Relaxed structures from a DFT study of the gas-phase protolysis MoO2F2 + N2H4 → MoO2(NH2NH)F + HF

They can include metastable forms and fragments. Learned potentials proposed many of the starting structures.

A free molecule (1 F, 3 H, 1 Mo, 2 N and 2 O atoms, singlet), relaxed in ωB97X-D3(BJ):
9
pbc="F F F"
Mo 0.449 0.919 -0.487
F -0.169 2.239 0.682
N 0.548 -0.851 0.291
H 0.867 -1.781 0.056
N -0.819 -0.688 0.601
H -1.46 -1.248 0.049
H -1.011 -0.736 1.594
O 2.034 1.289 -0.882
O -0.439 0.856 -1.905
